Relaxed structures from a DFT study of a vacancy of B next to a vacancy of N in BN (F-43m)

They can include metastable forms, forms that only their symmetry keeps from distorting, and reference structures, such as a clean host or a free molecule. Many lattices were held, and may come from another functional. Learned potentials proposed many of the starting structures, and made any amorphous part.

A supercell with the defect (107 B and 107 N atoms, charge -2), relaxed in r2SCAN:
214
Lattice="0 10.8294 0 -10.8294 0 0 0 0 10.8294" pbc="T T T"
B -3.593 0.001 0
B -9.069 1.767 0.036
B -7.221 3.607 0.007
B -0.001 3.593 0
B -9.027 5.411 -0.001
B -5.415 5.415 0.001
B -7.22 7.22 -0.001
B -3.607 7.222 0.007
B -5.411 9.027 -0.001
B -1.767 9.069 0.036
N -6.32 0.9 0.9
N -2.706 0.897 0.897
N -8.101 2.725 0.905
N -4.513 2.707 0.9
N -0.897 2.706 0.897
N -9.924 4.515 0.903
N -6.313 4.517 0.902
N -2.707 4.514 0.9
N -8.122 6.321 0.899
N -4.517 6.313 0.902
N -0.9 6.32 0.9
N -9.929 8.143 0.871
N -6.321 8.122 0.899
N -2.725 8.101 0.905
N -8.143 9.93 0.871
N -4.515 9.924 0.903
N -9.858 0.966 0.966
N -0.966 9.858 0.966
B -9.068 0.037 1.767
B -5.415 -0.001 1.8
B -10.798 1.766 1.766
B -7.224 1.807 1.806
B -3.595 1.793 1.792
B -9.022 3.604 1.807
B -5.412 3.607 1.803
B -1.792 3.596 1.792
B -10.828 5.415 1.8
B -7.22 5.416 1.804
B -3.607 5.412 1.803
B -9.031 7.235 1.792
B -5.415 7.22 1.804
B -1.806 7.225 1.806
B -7.234 9.031 1.792
B -3.604 9.022 1.807
B -0.036 9.069 1.767
B -1.766 10.799 1.766
N -8.101 0.905 2.725
N -4.513 0.9 2.707
N -0.897 0.897 2.706
N -9.92 2.727 2.727
N -6.311 2.711 2.711
N -2.704 2.704 2.704
N -8.117 4.519 2.711
N -4.511 4.511 2.707
N -0.9 4.514 2.707
N -9.926 6.322 2.702
N -6.319 6.319 2.708
N -2.711 6.311 2.711
N -8.127 8.127 2.7
N -4.519 8.117 2.711
N -0.905 8.101 2.725
N -9.932 9.932 2.704
N -6.322 9.927 2.702
N -2.727 9.92 2.727
B -7.221 0.008 3.607
B 0 0.001 3.593
B -9.022 1.807 3.604
B -5.412 1.804 3.607
B -1.792 1.793 3.595
B -10.821 3.608 3.608
B -7.218 3.61 3.609
B -3.604 3.605 3.604
B -9.025 5.418 3.607
B -5.414 5.414 3.608
B -1.803 5.412 3.607
B -7.224 7.224 3.605
B -3.61 7.219 3.609
B -0.007 7.222 3.607
B -9.038 9.038 3.595
B -5.417 9.025 3.607
B -1.807 9.022 3.604
B -3.608 10.821 3.607
N -9.924 0.903 4.514
N -6.313 0.902 4.517
N -2.707 0.9 4.513
N -8.117 2.711 4.519
N -4.511 2.708 4.511
N -0.9 2.707 4.513
N -9.925 4.519 4.518
N -6.316 4.514 4.514
N -2.708 4.511 4.511
N -8.122 6.32 4.512
N -4.514 6.316 4.514
N -0.902 6.313 4.517
N -9.927 8.122 4.511
N -6.32 8.122 4.512
N -2.711 8.117 4.519
N -8.122 9.927 4.511
N -4.519 9.925 4.518
N -0.903 9.924 4.514
B -9.027 0 5.411
B -5.415 0.001 5.415
B -1.8 -0.001 5.414
B -10.828 1.801 5.415
B -7.22 1.805 5.415
B -3.607 1.804 5.412
B -9.025 3.607 5.417
B -5.414 3.609 5.414
B -1.803 3.607 5.412
B -7.22 5.415 5.414
B -3.609 5.414 5.414
B -0.001 5.415 5.415
B -9.027 7.223 5.411
B -5.414 7.221 5.414
B -1.804 7.22 5.415
B -7.222 9.027 5.411
B -3.607 9.025 5.417
B 0 9.027 5.411
N -8.122 0.9 6.32
N -4.517 0.902 6.313
N -0.9 0.9 6.32
N -9.926 2.702 6.322
N -6.319 2.708 6.318
N -2.711 2.711 6.311
N -8.122 4.512 6.32
N -4.514 4.514 6.316
N -0.902 4.517 6.313
N -9.925 6.318 6.318
N -6.317 6.317 6.317
N -2.708 6.319 6.318
N -8.12 8.12 6.315
N -4.512 8.122 6.32
N -0.9 8.122 6.32
N -9.923 9.923 6.315
N -6.318 9.925 6.318
N -2.702 9.927 6.322
B -7.22 -0.001 7.22
B -3.607 0.008 7.221
B -9.031 1.792 7.234
B -5.416 1.805 7.22
B -1.806 1.807 7.224
B -7.224 3.606 7.223
B -3.61 3.61 7.218
B -0.007 3.607 7.221
B -9.027 5.412 7.222
B -5.415 5.415 7.22
B -1.805 5.416 7.22
B -7.219 7.219 7.219
B -3.605 7.224 7.223
B 0.001 7.22 7.22
B -9.022 9.022 7.216
B -5.411 9.027 7.222
B -1.792 9.031 7.234
B -10.826 10.827 7.233
N -9.93 0.871 8.143
N -6.321 0.9 8.122
N -2.725 0.905 8.101
N -8.127 2.7 8.127
N -4.519 2.711 8.117
N -0.905 2.725 8.1
N -9.927 4.512 8.122
N -6.32 4.512 8.122
N -2.711 4.519 8.117
N -8.12 6.315 8.12
N -4.512 6.32 8.122
N -0.9 6.321 8.122
N -9.917 8.122 8.122
N -6.315 8.12 8.12
N -2.7 8.127 8.127
N -8.122 9.917 8.122
N -4.512 9.927 8.122
N -0.871 9.93 8.142
B -5.411 0 9.027
B -7.234 1.792 9.031
B -3.604 1.807 9.021
B -9.038 3.595 9.038
B -5.418 3.607 9.024
B -1.807 3.604 9.021
B -7.222 5.412 9.026
B -3.607 5.418 9.024
B 0 5.411 9.027
B -9.022 7.217 9.022
B -5.411 7.223 9.026
B -1.792 7.235 9.031
B -10.796 9.024 9.022
B -7.216 9.022 9.022
B -3.595 9.038 9.038
B -9.024 10.795 9.024
B -1.767 0.036 9.068
B -0.036 1.767 9.068
N -8.143 0.871 9.929
N -4.515 0.903 9.924
N -0.966 0.966 9.857
N -9.932 2.704 9.932
N -6.322 2.702 9.926
N -2.727 2.727 9.919
N -8.122 4.512 9.927
N -4.519 4.519 9.925
N -0.903 4.515 9.924
N -9.923 6.316 9.923
N -6.318 6.318 9.925
N -2.702 6.322 9.926
N -8.122 8.122 9.917
N -4.512 8.122 9.927
N -0.871 8.143 9.929
N -6.316 9.923 9.923
N -2.704 9.932 9.932
B -5.415 1.801 10.828
B -1.766 1.766 10.798
B -3.608 3.608 10.821
B -1.8 5.415 10.828
B -10.826 7.234 10.826
B -9.023 9.024 10.796
B -7.233 10.827 10.826
